Relaxed point defects in Sr3B2O6 (R-3c)

Each is one defect in a periodic cell, named by the atoms that it adds and removes. Nearby atoms may have rearranged, and its site needn't be the most stable one. Unless it was free, the lattice is the bulk crystal's, which may come from another functional.

One interstitial B atom (B17O48Sr24, charge +2, atomic moments summing to 0.6 μB), loosely relaxed in r2SCAN:
89
Lattice="0 10.4555 4.178 9.0547 -5.2278 4.178 9.0547 5.2278 -4.178" pbc="T T T"
O 10.437 5.308 -2.68
O 8.284 6.407 -2.702
O 8.417 4.016 -2.59
B 9.048 5.244 -2.638
Sr 12.269 5.057 -1.064
Sr 7.44 2.482 -0.991
Sr 7.485 8.038 -1.004
B 4.505 2.715 -0.771
O 3.118 2.776 -0.801
O 5.269 3.894 -0.8
O 14.231 1.232 -0.736
O 5.125 1.463 -0.747
O 9.782 9.16 -0.743
O 9.89 11.564 -0.684
B 13.617 2.475 -0.635
O 12.233 2.558 -0.6
O 14.379 3.63 -0.637
B 9.152 10.392 -0.593
O 7.786 10.448 -0.42
B 9.07 5.208 0.726
Sr 15.339 5.372 0.698
O 8.462 6.45 0.678
O 8.316 4.045 0.763
O 10.468 5.122 0.812
Sr 10.332 2.498 0.907
Sr 10.677 7.695 0.929
Sr 6.174 -0.183 1.002
Sr 10.59 13.205 1.037
Sr 15.194 -0.167 1.08
Sr 1.352 2.605 1.082
Sr 6.169 5.371 1.125
O 15.045 7.965 1.228
Sr 5.945 10.462 1.212
O 3.944 6.625 1.333
O 5.944 7.948 1.283
O 12.843 8.919 1.329
B 4.557 7.876 1.413
B 13.703 7.872 1.391
O 8.451 -1.268 1.535
B 9.068 -0.026 1.537
O 10.466 0.057 1.485
O 8.306 1.131 1.516
O 3.802 9.031 1.571
O 13.17 6.528 1.658
O 14.275 1.999 2.449
O 5.106 3.693 2.515
B 13.375 2.984 2.636
O 9.784 9.288 2.642
B 4.503 2.468 2.694
O 13.855 4.406 2.74
O 5.282 1.311 2.791
O 3.126 2.376 2.849
O 12.033 2.75 2.783
B 13.827 5.902 2.831
B 9.039 10.452 2.775
O 9.669 11.692 2.811
O 7.657 10.388 2.928
Sr 16.801 7.7 3.039
Sr 7.426 2.785 3.128
Sr 3 5.021 3.078
Sr 11.389 5.034 3.145
Sr 7.699 7.865 3.106
Sr 11.945 10.553 3.052
Sr 7.514 -2.856 3.203
Sr 12.268 0.178 3.203
Sr 2.905 10.585 3.348
O 7.426 5.353 3.482
B 8.766 5.276 3.806
O 9.551 6.424 3.838
O 9.377 4.044 3.968
O 13.221 6.481 4.053
B 13.759 7.78 4.497
O 12.926 8.834 4.588
O 3.74 6.673 4.834
B 4.496 7.841 4.846
O 5.879 7.786 4.78
O 15.076 7.779 4.821
O 8.372 -1.179 4.857
O 10.519 -0.083 4.884
B 9.136 -0.015 4.855
O 8.498 1.221 4.875
O 3.866 9.077 4.981
Sr 5.84 5.302 5.342
Sr 10.659 2.433 5.397
Sr 10.639 8.026 5.385
O 7.7 5.068 6.986
B 9.084 5.146 7.031
O 9.721 6.386 7.027
O 9.847 3.988 7.135

O in place of one Sr atom (B16O49Sr23, charge -2), relaxed in r2SCAN:
88
Lattice="0 10.4555 4.178 9.0547 -5.2278 4.178 9.0547 5.2278 -4.178" pbc="T T T"
O 10.404 5.276 -3.04
O 8.428 3.923 -2.808
B 9.055 5.18 -2.813
O 8.284 6.325 -2.63
Sr 7.477 8.048 -1.057
Sr 7.465 2.419 -1.028
O 5.136 1.386 -0.813
O 14.126 1.147 -0.745
O 12.164 2.533 -0.705
B 4.519 2.621 -0.693
O 3.133 2.712 -0.651
O 5.286 3.786 -0.679
O 7.648 10.622 -0.656
O 9.798 11.723 -0.661
O 9.658 9.314 -0.616
B 9.037 10.551 -0.625
B 13.466 2.308 -0.493
O 14.338 3.29 0.143
O 8.259 4.138 0.576
B 9.033 5.291 0.72
O 8.413 6.547 0.714
Sr 10.835 7.6 0.789
O 10.388 5.191 0.908
Sr 5.982 -0.115 1.014
Sr 10.37 2.714 1.017
Sr 6.115 5.424 1.034
Sr 5.782 10.461 1.032
Sr 15.193 -0.177 1.077
Sr 1.345 2.54 1.074
Sr 15.128 5.42 1.169
Sr 10.825 13.316 1.228
O 8.272 1.234 1.315
O 3.83 6.613 1.313
O 8.398 -1.17 1.392
B 9.02 0.068 1.38
O 10.415 0.135 1.399
B 4.448 7.858 1.416
O 15.029 7.955 1.403
O 3.677 9.009 1.367
O 5.83 7.926 1.51
O 12.863 9.025 1.484
B 13.641 7.882 1.554
O 13.033 6.667 1.722
O 5.282 1.735 2.359
B 4.476 2.79 2.639
B 9.033 10.398 2.645
O 14.35 1.491 2.731
O 12.205 2.567 2.681
O 9.79 9.225 2.668
O 7.648 10.336 2.666
O 9.663 11.636 2.667
O 3.099 2.73 2.777
B 13.588 2.657 2.774
O 5.102 4.052 2.811
O 14.206 3.885 2.956
Sr 7.379 -2.687 3.087
Sr 12.247 0.025 3.113
Sr 7.363 2.763 3.114
Sr 11.906 5.078 3.147
Sr 2.868 5.163 3.084
Sr 7.755 7.81 3.088
Sr 11.884 10.502 3.13
Sr 2.845 10.633 3.098
Sr 16.815 7.929 3.199
O 5.563 -0.935 3.258
O 9.625 3.923 3.486
O 7.632 5.264 3.482
B 9.012 5.17 3.585
O 9.763 6.317 3.739
O 3.966 8.999 4.472
B 4.579 7.795 4.689
B 9.024 -0.054 4.816
O 10.415 -0.106 4.808
O 8.386 1.178 4.761
O 3.798 6.648 4.792
O 14.904 7.784 4.775
B 13.519 7.856 4.837
O 8.287 -1.224 4.924
O 12.752 6.703 4.876
O 5.96 7.726 4.859
O 12.901 9.102 4.912
Sr 10.576 2.441 5.195
Sr 5.815 5.224 5.198
Sr 10.606 8.034 5.252
O 9.737 4.18 6.689
B 8.989 5.329 6.853
O 9.603 6.574 6.942
O 7.608 5.234 6.975

O in place of one Sr atom (B16O49Sr23, charge -4), loosely relaxed in r2SCAN:
88
Lattice="0 10.4555 4.178 9.0547 -5.2278 4.178 9.0547 5.2278 -4.178" pbc="T T T"
B 8.771 5.202 -3.011
O 8.094 6.385 -2.756
O 8.233 3.978 -2.629
Sr 11.298 3.939 -2.078
Sr 7.492 8.044 -1.124
Sr 7.471 2.362 -0.953
O 9.784 11.607 -0.894
O 5.17 1.319 -0.838
O 3.123 2.636 -0.771
B 4.505 2.529 -0.692
O 14.42 3.747 -0.72
B 9.026 10.47 -0.687
O 7.631 10.563 -0.691
O 14.338 1.369 -0.451
O 5.253 3.704 -0.54
O 9.647 9.237 -0.509
B 13.703 2.604 -0.449
O 12.342 2.617 -0.249
O 10.292 5.045 0.105
B 8.963 5.189 0.43
O 0.909 0.017 0.553
O 8.388 6.447 0.552
O 8.197 4.05 0.702
Sr 15.155 5.426 0.969
Sr 10.814 7.518 0.994
Sr 10.358 2.624 1.111
Sr 6.099 5.444 1.092
Sr 5.854 10.514 1.092
Sr 15.08 -0.194 1.219
O 8.316 -1.226 1.317
Sr 5.536 -0.065 1.328
O 3.322 0.597 1.342
O 8.146 1.184 1.329
Sr 1.707 2.3 1.292
O 3.767 9.037 1.283
B 8.898 0.02 1.417
B 4.522 7.898 1.508
O 5.91 7.982 1.543
O 10.287 0.111 1.57
O 3.902 6.659 1.595
O 15.107 7.862 1.69
O 12.96 8.94 1.722
O 13.082 6.566 1.806
B 13.716 7.79 1.764
O 7.836 10.422 2.484
O 14.197 3.73 2.668
B 9.202 10.517 2.694
B 13.561 2.51 2.813
O 9.949 9.338 2.778
O 12.175 2.425 2.856
O 5.245 4.008 2.927
O 9.793 11.758 2.892
O 14.315 1.355 2.968
Sr 7.52 -2.799 3.147
Sr 12.194 -0.127 3.125
O 5.405 1.643 3.131
B 4.593 2.75 3.064
Sr 7.524 2.818 3.09
Sr 2.805 10.546 3.136
Sr 12.073 10.709 3.104
O 3.225 2.783 3.172
O 9.935 6.399 3.244
Sr 7.746 7.958 3.218
O 9.777 3.999 3.279
Sr 12.082 4.979 3.288
Sr 2.877 5.193 3.3
B 9.161 5.252 3.364
Sr 16.947 7.937 3.402
O 7.794 5.346 3.523
O 3.935 8.696 4.328
O 8.537 1.082 4.529
B 9.122 -0.157 4.772
B 4.587 7.591 4.756
O 8.321 -1.269 4.93
O 10.51 -0.254 4.877
O 12.767 6.721 4.852
O 5.975 7.577 4.871
O 14.902 7.801 4.864
B 13.523 7.873 4.863
O 12.894 9.124 4.931
Sr 10.619 8.081 5.046
O 3.868 6.462 5.14
Sr 10.653 2.326 5.151
Sr 5.942 5.092 5.244
O 9.663 4.069 6.339
O 9.559 6.462 6.4
B 8.977 5.229 6.58
O 7.644 5.153 6.992

O in place of one Sr atom (B16O49Sr23, charge -1, atomic moments summing to 0.9 μB), loosely relaxed in r2SCAN:
88
Lattice="0 10.4555 4.178 9.0547 -5.2278 4.178 9.0547 5.2278 -4.178" pbc="T T T"
O 10.389 5.29 -3.045
O 8.411 3.944 -2.822
B 9.039 5.201 -2.839
O 8.261 6.351 -2.697
Sr 7.474 2.436 -1.072
Sr 7.497 8.042 -1.057
O 5.143 1.42 -0.75
O 12.067 2.539 -0.763
O 14.147 1.316 -0.687
O 3.134 2.741 -0.664
B 4.518 2.655 -0.705
O 5.285 3.819 -0.749
O 9.83 11.708 -0.692
O 9.681 9.302 -0.628
B 9.063 10.543 -0.636
O 7.672 10.621 -0.65
B 13.364 2.398 -0.539
O 14.088 3.553 0.068
O 8.257 4.122 0.581
B 9.035 5.274 0.726
O 8.415 6.53 0.697
Sr 10.813 7.579 0.823
Sr 6.065 -0.136 0.908
O 10.385 5.176 0.942
Sr 10.355 2.713 1.029
Sr 6.116 5.416 0.983
Sr 5.784 10.438 1.032
Sr 15.169 -0.183 1.086
Sr 1.336 2.541 1.061
Sr 10.797 13.325 1.164
O 8.272 1.231 1.325
Sr 15.165 5.492 1.258
O 3.834 6.587 1.342
B 9.03 0.068 1.403
O 10.422 0.14 1.384
B 4.453 7.836 1.428
O 15.028 8 1.43
O 3.684 8.988 1.374
O 12.862 9.065 1.383
O 8.405 -1.166 1.453
O 5.835 7.905 1.508
B 13.637 7.924 1.546
O 13.033 6.716 1.765
O 5.279 1.559 2.588
O 9.638 11.619 2.617
O 12.231 2.572 2.65
B 4.444 2.655 2.679
O 5.114 3.883 2.668
O 9.782 9.214 2.682
O 7.628 10.314 2.718
B 9.015 10.383 2.65
O 14.368 1.491 2.751
O 3.085 2.611 2.792
B 13.609 2.658 2.771
O 14.232 3.887 2.94
Sr 7.43 -2.718 3.12
Sr 12.231 0.047 3.122
Sr 7.413 2.754 3.121
Sr 2.902 5.11 3.117
Sr 7.764 7.775 3.071
Sr 11.874 10.504 3.081
Sr 2.859 10.648 3.096
O 5.596 -0.866 3.249
Sr 11.907 5.069 3.164
Sr 16.825 7.942 3.226
O 9.624 3.911 3.518
O 7.624 5.246 3.477
B 9.009 5.158 3.595
O 9.754 6.309 3.738
O 3.982 9.017 4.507
B 4.594 7.808 4.702
B 9.012 -0.053 4.82
O 10.399 -0.121 4.801
O 8.386 1.185 4.783
O 3.825 6.653 4.789
B 13.533 7.833 4.822
O 14.919 7.757 4.799
O 12.915 9.082 4.814
O 8.253 -1.213 4.932
O 12.764 6.683 4.914
O 5.979 7.744 4.877
Sr 10.583 2.433 5.244
Sr 5.859 5.247 5.209
Sr 10.614 8.033 5.234
O 9.745 4.173 6.736
B 8.998 5.324 6.86
O 9.61 6.571 6.931
O 7.611 5.239 6.966

O in place of one Sr atom (B16O49Sr23, charge -3, atomic moments summing to 0.8 μB), loosely relaxed in r2SCAN:
88
Lattice="0 10.4555 4.178 9.0547 -5.2278 4.178 9.0547 5.2278 -4.178" pbc="T T T"
O 10.388 5.244 -3.052
O 8.414 3.896 -2.842
B 9.04 5.15 -2.805
O 8.288 6.29 -2.564
Sr 7.462 2.419 -1.073
O 5.125 1.373 -0.995
Sr 7.486 8.021 -1.003
B 4.519 2.599 -0.761
O 14.104 1.231 -0.709
O 12.081 2.508 -0.671
O 3.13 2.682 -0.691
O 5.282 3.766 -0.731
O 7.634 10.619 -0.576
O 9.782 11.734 -0.557
O 9.646 9.332 -0.504
B 9.019 10.562 -0.523
B 13.441 2.441 -0.435
O 14.191 3.464 0.066
O 8.296 4.149 0.46
B 9.055 5.289 0.7
O 8.427 6.538 0.745
Sr 6.026 -0.075 0.842
Sr 10.846 7.613 0.796
O 10.403 5.192 0.938
Sr 15.179 -0.15 1.018
Sr 1.331 2.503 1.031
Sr 5.754 10.451 1.043
Sr 10.347 2.691 1.057
Sr 6.132 5.342 1.07
O 8.439 -1.221 1.249
B 9.037 0.022 1.333
O 8.297 1.198 1.274
Sr 15.15 5.314 1.271
O 3.848 6.584 1.32
O 15.026 7.919 1.343
Sr 10.823 13.297 1.306
O 10.429 0.101 1.424
B 4.471 7.82 1.458
O 5.852 7.882 1.543
B 13.645 7.853 1.535
O 3.697 8.974 1.46
O 12.876 9.004 1.541
O 13.031 6.638 1.673
O 5.162 1.977 1.826
B 4.402 2.885 2.474
O 9.797 9.187 2.681
O 7.64 10.288 2.672
B 9.027 10.352 2.656
O 9.643 11.592 2.683
O 14.338 1.459 2.752
O 12.185 2.535 2.754
B 13.574 2.618 2.817
O 3.046 2.751 2.753
O 5.035 4.082 2.88
O 14.185 3.841 3.041
Sr 7.263 -2.519 3.118
O 6.645 -0.083 3.138
Sr 12.247 -0.008 3.131
Sr 11.874 5.056 3.092
Sr 2.82 5.182 3.093
Sr 7.768 7.764 3.133
Sr 16.831 7.917 3.132
Sr 2.811 10.608 3.129
Sr 7.226 2.515 3.172
Sr 11.899 10.526 3.168
O 9.553 3.819 3.427
O 7.579 5.179 3.439
B 8.953 5.067 3.567
O 9.716 6.203 3.788
O 3.942 9.026 4.574
B 4.562 7.814 4.737
O 14.892 7.783 4.678
O 3.79 6.662 4.786
O 12.741 6.692 4.779
B 13.513 7.846 4.771
O 10.456 -0.12 4.871
O 5.944 7.753 4.898
O 12.892 9.084 4.911
B 9.064 -0.067 4.974
O 8.446 1.174 4.995
O 8.353 -1.251 5.108
Sr 10.607 2.452 5.156
Sr 5.8 5.226 5.205
Sr 10.603 7.992 5.247
O 9.709 4.233 6.616
B 8.949 5.371 6.846
O 7.575 5.259 6.984
O 9.559 6.613 6.988

O in place of one B atom (B15O49Sr24, charge +1), loosely relaxed in r2SCAN:
88
Lattice="0 10.4555 4.178 9.0547 -5.2278 4.178 9.0547 5.2278 -4.178" pbc="T T T"
O 8.409 4.04 -2.63
O 10.409 5.257 -2.638
O 8.349 6.39 -2.629
O 9.064 5.22 -2.13
Sr 7.43 2.391 -0.908
Sr 12.323 5.239 -0.915
Sr 7.41 8.047 -0.906
O 5.14 1.376 -0.675
O 14.198 1.362 -0.723
B 4.521 2.623 -0.673
B 13.574 2.602 -0.672
O 3.134 2.701 -0.726
O 12.188 2.688 -0.675
O 5.288 3.78 -0.674
O 14.344 3.761 -0.672
O 9.685 9.213 -0.676
O 7.678 10.544 -0.667
B 9.067 10.456 -0.673
O 9.83 11.617 -0.728
O 8.291 4.068 0.708
B 9.052 5.231 0.699
O 10.439 5.154 0.701
O 8.423 6.47 0.72
Sr 6.103 -0.17 1.032
Sr 15.159 -0.14 0.985
Sr 1.353 2.636 0.978
Sr 6.124 5.385 1.048
Sr 15.208 5.367 1.03
Sr 10.656 7.68 1.046
Sr 5.854 10.487 1.037
Sr 10.663 13.197 0.979
Sr 10.377 2.62 1.054
O 8.429 -1.236 1.382
B 9.051 0.007 1.4
O 10.439 0.086 1.39
O 8.283 1.168 1.377
O 3.909 6.605 1.403
O 12.958 6.588 1.377
B 4.534 7.847 1.405
B 13.581 7.833 1.403
O 5.924 7.93 1.382
O 14.968 7.915 1.382
O 3.77 9.009 1.38
O 12.818 8.995 1.403
O 5.304 1.436 2.735
O 14.368 1.473 2.686
O 3.148 2.503 2.679
O 12.21 2.539 2.714
B 4.537 2.593 2.688
B 13.595 2.631 2.692
O 5.15 3.839 2.713
O 14.215 3.874 2.738
O 9.802 9.299 2.712
O 7.645 10.368 2.742
B 9.031 10.453 2.688
O 9.645 11.702 2.672
Sr 7.423 -2.75 3.025
Sr 16.782 7.805 3.023
Sr 2.955 10.629 3.029
Sr 12.279 0.017 3.104
Sr 7.446 2.783 3.13
Sr 2.935 5.037 3.104
Sr 11.977 5.055 3.135
Sr 7.741 7.834 3.137
Sr 11.946 10.623 3.111
O 9.683 3.982 3.572
B 9.058 5.225 3.603
O 7.67 5.303 3.592
O 9.821 6.388 3.585
O 8.301 -1.215 4.799
O 10.444 -0.106 4.797
B 9.057 -0.038 4.787
O 8.426 1.2 4.822
O 3.742 6.688 4.803
O 12.863 6.703 4.819
O 5.881 7.785 4.824
O 15.016 7.801 4.804
B 4.494 7.857 4.79
B 13.619 7.868 4.792
O 3.853 9.099 4.799
O 12.982 9.103 4.808
Sr 10.662 2.428 5.239
Sr 5.828 5.237 5.247
Sr 10.674 8.017 5.248
O 9.816 4.062 7.014
O 7.662 5.149 7.027
B 9.053 5.228 7.015
O 9.68 6.472 7.02

O in place of one B atom (B15O49Sr24, charge -1), loosely relaxed in r2SCAN:
88
Lattice="0 10.4555 4.178 9.0547 -5.2278 4.178 9.0547 5.2278 -4.178" pbc="T T T"
O 8.338 6.641 -2.795
O 10.465 5.441 -2.745
O 9.006 5.352 -2.551
Sr 12.291 5.177 -1.007
Sr 7.408 8.044 -0.94
O 5.215 1.334 -0.775
Sr 7.545 2.354 -0.791
O 5.38 3.734 -0.761
O 9.847 11.59 -0.76
O 14.311 1.36 -0.664
B 4.607 2.585 -0.666
O 14.435 3.77 -0.719
O 9.702 9.2 -0.662
B 9.078 10.443 -0.703
O 7.686 10.511 -0.739
B 13.685 2.6 -0.566
O 3.237 2.674 -0.501
O 12.319 2.687 -0.381
O 10.455 5.138 0.654
B 9.071 5.235 0.69
O 8.443 6.476 0.694
O 8.302 4.085 0.783
Sr 15.371 -0.444 1.001
Sr 6.072 -0.231 1.039
Sr 6.098 5.431 0.956
Sr 15.247 5.391 1.003
Sr 10.3 13.294 0.998
Sr 1.389 2.726 1.131
Sr 10.709 7.663 1.051
O 15.008 7.95 1.136
Sr 5.962 10.767 1.071
Sr 10.391 2.587 1.165
O 7.9 13.386 1.186
O 6.008 8.058 1.301
O 8.333 -1.262 1.437
O 13.021 6.609 1.429
B 13.641 7.857 1.36
B 4.627 7.982 1.45
O 12.873 9.019 1.415
O 3.864 9.138 1.371
B 8.966 -0.02 1.522
O 8.215 1.143 1.495
O 10.343 0.052 1.569
O 4.016 6.747 1.625
O 5.253 1.445 2.648
O 14.203 3.778 2.563
O 5.117 3.851 2.57
B 13.599 2.539 2.708
B 4.502 2.61 2.676
O 14.37 1.378 2.77
O 9.886 9.27 2.793
O 7.747 10.35 2.793
B 9.131 10.44 2.818
O 3.128 2.536 2.86
O 12.213 2.464 2.856
O 9.774 11.669 2.926
Sr 12.3 -0.088 3.018
Sr 16.779 7.79 2.982
Sr 7.412 2.828 3.15
Sr 7.716 7.839 3.081
Sr 2.92 10.667 3.089
Sr 12.044 10.69 3.102
Sr 7.527 -2.8 3.221
Sr 2.974 5.106 3.204
Sr 12.052 5.053 3.16
O 9.833 6.397 3.438
O 9.713 4 3.537
B 9.081 5.238 3.549
O 7.692 5.326 3.623
O 14.563 7.787 4.034
B 13.338 7.886 4.597
O 5.745 7.774 4.655
O 8.385 -1.105 4.776
O 10.536 -0.025 4.821
B 9.144 0.056 4.775
O 8.509 1.286 4.792
B 4.365 7.865 4.839
O 12.63 6.723 4.909
O 3.753 9.115 4.914
O 12.804 9.139 4.913
O 3.62 6.704 4.994
Sr 10.752 2.464 5.233
Sr 10.536 8.038 5.155
Sr 5.859 5.304 5.309
B 9.076 5.212 6.939
O 9.692 6.455 6.866
O 9.846 4.056 6.97
O 7.69 5.134 6.985

O in place of one B atom (B15O49Sr24, charge -3), loosely relaxed in r2SCAN:
88
Lattice="0 10.4555 4.178 9.0547 -5.2278 4.178 9.0547 5.2278 -4.178" pbc="T T T"
O 10.289 5.342 -1.978
Sr 7.502 2.402 -0.915
Sr 7.36 7.959 -0.927
O 5.19 1.345 -0.807
O 14.354 3.805 -0.795
O 7.607 10.515 -0.829
O 14.2 1.391 -0.652
B 13.596 2.633 -0.656
Sr 12.299 5.302 -0.732
B 8.999 10.447 -0.673
B 4.554 2.587 -0.649
O 3.179 2.672 -0.6
O 12.216 2.739 -0.567
O 5.331 3.737 -0.601
O 9.603 9.198 -0.612
O 9.765 11.594 -0.631
O 8.309 4.066 0.762
B 9.076 5.223 0.807
O 8.452 6.463 0.762
O 10.451 5.136 0.972
Sr 15.377 5.276 1.041
Sr 10.7 7.698 1.04
Sr 5.862 10.665 1
Sr 5.887 -0.26 1.051
Sr 15.46 -0.175 1.07
Sr 1.125 2.341 1.102
Sr 10.347 2.542 1.057
Sr 6.093 5.426 1.071
Sr 10.454 13.521 1.085
O 8.255 -1.249 1.232
O 2.348 0.167 1.201
O 16.861 1.729 1.24
O 15.047 7.82 1.231
O 3.815 9.119 1.199
O 8.083 13.756 1.234
O 8.111 1.139 1.414
B 4.572 7.975 1.434
O 5.957 8.058 1.409
B 8.868 -0.022 1.456
O 13.056 6.498 1.461
B 13.68 7.739 1.46
O 10.237 0.061 1.637
O 3.961 6.749 1.607
O 12.915 8.882 1.597
O 5.216 1.515 2.645
O 14.144 3.764 2.599
O 7.767 10.397 2.569
B 13.523 2.535 2.747
O 5.092 3.91 2.74
O 9.893 9.3 2.749
B 9.138 10.475 2.729
O 12.128 2.464 2.76
B 4.456 2.668 2.758
O 14.261 1.374 2.942
O 9.773 11.693 2.934
O 3.086 2.608 2.958
Sr 2.943 10.669 2.998
Sr 12.055 10.674 3.047
Sr 12.254 -0.103 3.079
Sr 7.402 2.776 3.14
Sr 2.824 5.099 3.054
Sr 16.799 7.849 3.144
Sr 7.728 7.888 3.132
Sr 7.425 -2.814 3.152
Sr 11.949 5.035 3.156
O 7.619 5.305 3.486
O 9.637 4.011 3.633
B 9.004 5.242 3.595
O 9.747 6.41 3.611
O 3.955 8.819 4.225
O 8.498 -0.99 4.338
O 14.643 7.811 4.275
B 4.509 7.644 4.617
B 9.232 0.103 4.661
B 13.351 7.924 4.663
O 8.579 1.333 4.78
O 5.898 7.592 4.783
O 10.595 -0.001 4.936
O 3.73 6.523 4.909
O 12.608 6.749 4.852
O 12.77 9.167 4.92
Sr 5.845 5.151 5.226
Sr 10.714 2.496 5.273
Sr 10.531 8.063 5.259
O 7.687 5.132 6.849
B 9.065 5.232 6.925
O 9.849 4.088 6.959
O 9.677 6.479 6.958

O in place of one B atom (B15O49Sr24, charge -5), relaxed in r2SCAN:
88
Lattice="0 10.4555 4.178 9.0547 -5.2278 4.178 9.0547 5.2278 -4.178" pbc="T T T"
O 10.907 5.36 -2.674
Sr 12.321 5.187 -0.914
O 14.472 3.726 -0.753
O 7.603 10.603 -0.842
O 5.2 1.319 -0.669
Sr 7.323 8.096 -0.73
O 14.314 1.308 -0.638
Sr 7.49 2.273 -0.597
B 8.993 10.54 -0.641
O 9.755 11.676 -0.64
B 4.58 2.57 -0.531
B 13.728 2.559 -0.534
O 3.215 2.667 -0.46
O 5.368 3.716 -0.513
O 9.594 9.294 -0.491
O 12.374 2.66 -0.28
O 8.387 4.098 0.624
B 9.15 5.247 0.689
O 8.536 6.485 0.683
O 10.528 5.144 0.801
Sr 9.983 13.706 0.974
Sr 6.007 -0.363 1.132
Sr 1.078 2.303 1.145
Sr 15.412 5.204 1.056
Sr 6.148 5.473 1.114
Sr 10.751 7.688 1.066
O 15.045 7.793 1.106
Sr 6.057 11.096 1.1
Sr 10.396 2.542 1.176
O 8.32 -1.318 1.326
Sr 15.506 -0.227 1.25
O 3.933 9.227 1.341
B 13.69 7.731 1.414
O 7.616 13.102 1.364
O 16.798 1.9 1.463
O 13.074 6.488 1.47
B 4.66 8.069 1.548
O 6.045 8.097 1.492
O 12.932 8.887 1.515
B 8.916 -0.092 1.601
O 8.144 1.068 1.591
O 4.023 6.845 1.747
O 10.273 0.016 1.768
O 5.19 1.511 2.566
O 14.124 3.74 2.605
B 4.432 2.662 2.731
O 5.073 3.904 2.708
B 13.527 2.52 2.84
O 9.961 9.306 2.802
O 7.807 10.347 2.799
O 12.133 2.453 2.915
Sr 16.776 7.993 2.948
B 9.185 10.464 2.877
O 3.07 2.604 2.974
Sr 12.109 10.699 3.04
Sr 12.275 -0.141 3.144
O 14.261 1.369 3.072
Sr 2.817 5.145 3.101
O 9.802 11.691 3.097
Sr 7.407 2.769 3.208
Sr 12.031 5.07 3.229
O 7.65 5.302 3.19
Sr 7.793 7.867 3.211
Sr 7.555 -3.016 3.253
Sr 2.904 10.618 3.322
O 9.659 3.978 3.454
B 9.018 5.217 3.488
O 9.799 6.374 3.546
O 14.525 8.127 3.897
O 17.34 10.134 4.013
O 8.545 -0.956 4.286
B 13.347 8.094 4.546
B 9.268 0.119 4.68
O 5.858 7.605 4.696
O 8.619 1.352 4.818
O 12.731 6.861 4.798
B 4.461 7.667 4.787
O 3.869 8.889 4.767
O 10.623 0.008 5.001
O 3.738 6.499 4.967
O 12.745 9.261 5.019
Sr 5.905 5.159 5.082
Sr 10.788 2.554 5.226
Sr 10.567 7.967 5.336
O 8.094 5.203 5.878
O 10.047 4.046 6.854
B 9.06 5.175 6.985
O 9.807 6.505 7.077

O in place of one B atom (B15O49Sr24, charge -2, atomic moments summing to 0.9 μB), loosely relaxed in r2SCAN:
88
Lattice="0 10.4555 4.178 9.0547 -5.2278 4.178 9.0547 5.2278 -4.178" pbc="T T T"
O 10.056 5.216 -2.029
Sr 7.463 2.422 -0.946
Sr 7.343 7.957 -0.869
O 14.327 3.811 -0.801
Sr 12.27 5.277 -0.808
O 7.6 10.515 -0.818
O 5.16 1.325 -0.746
O 14.183 1.4 -0.685
B 13.572 2.638 -0.695
O 9.596 9.185 -0.661
B 8.988 10.432 -0.662
O 3.143 2.65 -0.609
B 4.525 2.568 -0.6
O 12.186 2.733 -0.638
O 9.751 11.58 -0.551
O 5.295 3.717 -0.507
O 8.305 4.06 0.728
B 9.071 5.216 0.776
O 8.451 6.457 0.763
O 10.454 5.135 0.902
Sr 10.344 2.551 1.042
Sr 15.374 5.236 1.045
Sr 10.697 7.695 1.026
Sr 5.84 10.582 1
Sr 5.965 -0.251 1.051
Sr 15.421 -0.015 1.059
Sr 1.049 2.464 1.061
Sr 6.101 5.408 1.119
Sr 10.606 13.358 1.078
O 8.318 -1.258 1.171
O 2.051 0.169 1.179
O 16.82 1.887 1.2
O 15.045 7.79 1.322
O 3.804 9.102 1.268
O 8.263 14.044 1.291
B 8.928 -0.032 1.4
O 8.163 1.131 1.396
O 13.041 6.469 1.4
O 5.944 8.027 1.442
O 10.306 0.054 1.547
B 13.667 7.708 1.467
B 4.56 7.948 1.463
O 3.94 6.724 1.607
O 12.905 8.852 1.625
O 7.745 10.41 2.548
O 5.199 1.494 2.63
O 14.145 3.779 2.669
O 9.877 9.307 2.697
B 9.12 10.479 2.69
O 12.13 2.471 2.767
B 13.524 2.544 2.772
B 4.44 2.647 2.756
O 5.081 3.886 2.803
O 14.263 1.379 2.938
O 3.059 2.574 2.9
O 9.75 11.701 2.878
Sr 2.928 10.643 3.033
Sr 7.416 -2.779 3.059
Sr 12.27 -0.106 3.083
Sr 7.404 2.752 3.141
Sr 11.953 5.044 3.13
Sr 2.816 5.085 3.054
Sr 7.75 7.872 3.139
Sr 16.814 7.851 3.14
Sr 12.04 10.644 3.092
O 7.633 5.292 3.495
O 9.648 3.99 3.57
B 9.021 5.225 3.572
O 9.775 6.391 3.604
O 8.497 -0.914 4.17
O 3.921 8.875 4.422
B 9.215 0.137 4.628
B 4.504 7.665 4.675
O 14.87 7.835 4.655
O 8.565 1.356 4.84
O 12.741 6.765 4.791
O 5.891 7.601 4.772
B 13.506 7.939 4.784
O 10.571 0.004 4.937
O 3.726 6.526 4.898
O 12.889 9.174 4.946
Sr 10.72 2.514 5.218
Sr 5.828 5.139 5.21
Sr 10.608 8.034 5.245
O 9.84 4.075 6.924
O 7.676 5.128 6.872
B 9.06 5.226 6.907
O 9.669 6.474 6.92
